Relaxed structures from a DFT study of the gas-phase protolysis CuCl + H2O2 → Cu(OOH) + HCl

They can include metastable forms and fragments. Learned potentials proposed many of the starting structures.

A free molecule (1 Cu, 1 H and 2 O atoms, singlet), relaxed in ωB97X-D3(BJ):
4
pbc="F F F"
Cu 1.266 0.766 1.098
O 0.545 0.201 -0.473
O -0.535 -0.687 -0.078
H -1.277 -0.28 -0.546

The reactants' complex (1 Cl, 1 Cu, 2 H and 2 O atoms, singlet), relaxed in ωB97X-D3(BJ):
6
pbc="F F F"
Cu -0.604 -0.786 0.917
Cl -1.321 -1.758 2.613
O 0.001 0.072 -0.757
H 0.471 -0.511 -1.375
O 0.965 1.105 -0.524
H 0.488 1.878 -0.873
